Relaxed surfaces of Mg3BeS4 (I-42m)

Miller indices refer to the conventional cell with roughly a = 5.5 Å, c = 10.9 Å. A slab's termination, or an adsorbate's site, needn't be the most stable one. Unless it was free, the lattice is the bulk crystal's, which may come from another functional.

A (110) slab (3 Be, 9 Mg and 12 S atoms), relaxed in r2SCAN with the first 8 atoms held:
24
Lattice="6.6629 0 0 -2.151 6.3061 0 0 0 24.2007" pbc="T T F"
Mg 0 0 11.037
S 2.252 1.004 11.037
Be 2.256 3.153 11.037
S 4.288 3.851 11.037
S 1.242 3.879 12.787
Mg 3.331 0 12.975
Mg -1.076 3.153 12.975
S 5.649 0.726 13.164
S 2.02 0.689 7.078
S 4.512 4.172 7.078
Mg 2.445 3.018 7.48
Be -1.884 6.115 7.604
S 5.628 0.741 8.916
Mg 3.295 0.01 9.027
Mg 5.566 3.184 9.027
S 1.201 3.907 9.336
S 2.035 0.7 14.926
Mg 2.262 3.148 14.939
S 4.507 4.154 14.926
Be 6.64 0.017 14.974
Mg -0.812 3.007 16.552
Mg 1.404 6.104 16.552
S 5.734 0.665 16.75
S 1.312 3.828 17.068

A (102) slab (6 Be, 18 Mg and 24 S atoms), relaxed in r2SCAN:
48
Lattice="5.4828 0 0 0 15.4174 0 0 0 24.2956" pbc="T T F"
S 4.094 7.72 7.118
S 4.01 11.77 7.248
S 3.937 15.185 7.284
S 4.364 3.775 7.364
Mg 2.942 9.702 7.65
Mg 2.975 1.89 7.665
Mg 3.006 5.691 7.668
Be 3.056 13.454 7.812
S 1.476 13.464 9.138
Be 5.42 3.798 9.179
Mg 5.389 7.668 9.159
Mg 5.427 11.548 9.204
Mg 5.45 15.373 9.157
S 1.2 2.053 9.266
S 1.171 5.572 9.256
S 1.387 9.583 9.465
S 4.165 3.812 10.979
S 3.915 7.802 11.133
Mg 2.683 1.847 11.237
Mg 2.647 5.716 11.219
Be 2.679 9.562 11.211
S 3.921 11.321 11.174
Mg 2.704 13.435 11.246
S 4.224 15.338 11.312
S 1.483 9.557 12.983
Mg 5.446 11.459 13.05
Mg 5.389 3.761 13.077
Mg 5.424 7.63 13.059
S 1.179 13.574 13.122
Be 5.42 15.333 13.085
S 1.174 1.676 13.163
S 1.424 5.665 13.317
S 4.128 15.312 14.831
S 3.913 3.905 15.039
S 3.942 7.424 15.029
Mg 2.648 1.809 15.137
Be 2.678 5.679 15.117
Mg 2.708 9.522 15.138
Mg 2.685 13.347 15.092
S 4.217 11.431 15.157
Be 0.315 11.44 16.484
Mg 0.265 3.786 16.627
Mg 0.233 7.587 16.63
Mg 0.2 15.192 16.646
S 1.623 5.703 16.931
S 1.196 9.71 17.012
S 1.269 13.125 17.048
S 1.353 1.758 17.178

A (103) slab (8 Be, 24 Mg and 32 S atoms), relaxed in r2SCAN with the first 22 atoms held:
64
Lattice="10.2233 0 0 2.9405 10.5641 0 0 0 26.3863" pbc="T T F"
S 2.354 3.751 11.324
S 3.824 9.034 11.324
Be 4.342 4.483 11.685
Be 5.813 9.765 11.685
S 5.667 2.829 12.045
S 7.137 8.111 12.045
Mg 7.984 3.469 12.439
Mg 9.454 8.751 12.439
S 9.351 1.527 12.979
S 10.821 6.809 12.979
Mg 1.402 2.455 13.193
Mg 2.872 7.737 13.193
S 2.869 0.486 13.407
S 4.34 5.768 13.407
Mg 5.043 1.442 13.947
Mg 6.514 6.724 13.947
S 8.167 4.979 14.341
S 9.637 10.261 14.341
Be 8.685 0.428 14.701
Be 10.155 5.71 14.701
S 1.256 4.057 15.062
S 2.727 9.339 15.062
Mg 1.257 0.758 7.254
S 2.898 2.574 7.251
S 4.492 8.982 7.274
Mg 4.798 3.772 8.15
Mg 6.621 9.337 8.233
S 6.765 2.422 8.252
S 8.267 7.673 8.277
S 10.026 1.64 9.025
S 11.54 6.919 8.955
Be 8.473 3.009 9.105
Be 10.021 8.198 9.118
Mg 3.573 7.71 9.224
Mg 2.136 2.296 9.507
S 4.89 5.585 9.812
S 3.542 0.341 10.05
Mg 7.195 6.474 10.109
Mg 5.83 1.215 10.161
S 8.746 4.559 10.403
S 10.222 9.825 10.4
Mg 10.991 5.554 10.846
Mg 9.477 0.183 10.931
Mg 5.027 9.93 15.443
Mg 3.526 4.812 15.55
S 4.893 2.781 15.976
S 6.478 8.036 15.987
Mg 7.172 3.695 16.223
S 8.672 1.755 16.326
Mg 8.765 8.885 16.281
S 10.279 6.938 16.584
Mg 10.889 2.686 16.866
Mg 2.274 8.083 17.174
S 2.308 0.909 17.341
Be 4.328 1.296 17.26
Be 5.804 6.559 17.281
S 3.833 6.261 17.435
S 7.025 5.186 18.122
S 8.435 10.494 18.123
Mg 7.774 0.514 18.172
Mg 9.391 5.328 18.227
Mg 0.648 0.926 19.14
S 10.404 3.32 19.129
S 12.335 9.65 19.121
